Relaxed crystal structures

Fe (P63/mmc), relaxed in r2SCAN:
{"group": "P6_3/mmc", "cell": {"a": 2.531, "c": 4.39}, "sites": [["Fe", "2c", "1/3", "2/3", 0.25]]}
